Relaxed surfaces of BiYTe3 (R3m)

Miller indices refer to the conventional cell with roughly a = 4.4 Å, c = 31.6 Å. A slab's termination, or an adsorbate's site, needn't be the most stable one. Unless it was free, the lattice is the bulk crystal's, which may come from another functional.

A (0001) slab (1 Bi, 3 Te and 1 Y atoms), relaxed in r2SCAN+rVV10 with the first atom held:
5
Lattice="4.3674 0 0 -2.1837 3.7823 0 0 0 22.7014" pbc="T T F"
Te 0 2.522 11.193
Te 0 0 7.649
Y 2.184 1.261 9.213
Bi 0 0 13.29
Te 2.184 1.261 14.974

A (11-20) slab (6 Bi, 18 Te and 6 Y atoms), relaxed in r2SCAN+rVV10:
30
Lattice="7.5646 0 0 2.5215 10.445 0 0 0 26.2185" pbc="T T F"
Te 2.477 5.069 7.262
Te 5.014 1.58 7.615
Te 5.238 8.264 7.573
Bi 9.857 10.389 7.86
Y 7.585 6.387 7.96
Y 3.816 6.337 9.562
Bi 6.227 10.332 9.604
Te 1.241 1.615 9.762
Te 6.331 4.683 9.923
Te 8.935 8.324 9.855
Te 2.515 4.776 11.848
Te 5.075 1.722 12.001
Te 5.082 8.25 12.011
Bi 7.557 0.087 12.187
Y 7.517 6.316 12.18
Bi 3.774 0.087 14.031
Y 3.735 6.316 14.039
Te 1.292 1.722 14.218
Te 8.864 8.25 14.208
Te 6.297 4.776 14.37
Te 2.549 4.683 16.295
Te 5.153 8.324 16.364
Te 5.024 1.615 16.456
Bi 10.009 10.332 16.614
Y 7.599 6.337 16.657
Y 3.803 6.387 18.258
Bi 6.075 10.389 18.358
Te 1.231 1.58 18.604
Te 9.021 8.264 18.645
Te 6.26 5.069 18.956

A (0 1 -1 11) slab (6 Bi, 18 Te and 6 Y atoms), relaxed in r2SCAN+rVV10 with the first 14 atoms held:
30
Lattice="4.3674 0 0 2.1837 17.3617 0 0 0 29.5555" pbc="T T F"
Bi 2.184 1.498 12.22
Te 4.367 9.375 12.201
Y 2.184 11.356 12.736
Te 4.367 3.516 12.804
Te 4.367 13.521 13.514
Te 2.184 6.354 14.476
Bi 2.184 15.838 14.495
Y 4.367 8.335 15.011
Te 2.184 0.495 15.079
Te 2.184 10.5 15.79
Te 4.367 3.333 16.752
Bi 4.367 12.817 16.771
Y 2.184 5.314 17.286
Te 2.184 14.835 17.355
Te 4.369 15.556 7.65
Y 4.369 0.067 8.531
Te 2.186 2.153 9.019
Te 2.184 12.319 9.921
Bi 4.37 4.675 10.017
Te 2.187 6.556 10.433
Y 4.368 14.296 10.371
Te 2.184 16.412 11.348
Te 4.367 7.511 18.146
Bi 2.186 9.925 19.026
Te 2.184 0.273 19.406
Y 4.368 2.188 19.484
Te 4.368 11.875 19.674
Te 2.182 4.414 20.355
Bi 4.364 6.707 20.981
Te 2.181 8.694 21.785

A (01-18) slab (6 Bi, 18 Te and 6 Y atoms), relaxed in r2SCAN+rVV10 with the first 10 atoms held:
30
Lattice="4.3674 0 0 0 14.5199 0 0 0 30.4176" pbc="T T F"
Te 0 13.181 13.092
Y 2.184 0.701 13.309
Te 0 2.961 13.739
Bi 2.184 5.404 14.345
Te 0 7.488 14.605
Te 2.184 10.553 15.812
Y 0 12.594 16.03
Te 2.184 0.334 16.46
Bi 0 2.776 17.066
Te 2.184 4.861 17.326
Te 0 3.979 7.595
Y 2.184 5.96 8.158
Te 0 8.129 8.269
Bi 2.184 10.815 8.887
Te 0 12.729 9.038
Te 2.184 1.198 10.375
Y 0 3.221 10.512
Te 2.184 5.452 11.095
Bi 0 8.008 11.445
Te 2.184 10.049 11.799
Te 0 7.823 18.411
Y 2.184 9.817 18.749
Te 0 12.131 19.227
Bi 2.184 0.282 19.728
Te 0 2.315 20.111
Y 0 7.136 21.294
Te 2.184 5.198 21.478
Te 2.184 9.415 21.887
Bi 0 11.86 22.142
Te 2.184 13.919 22.635
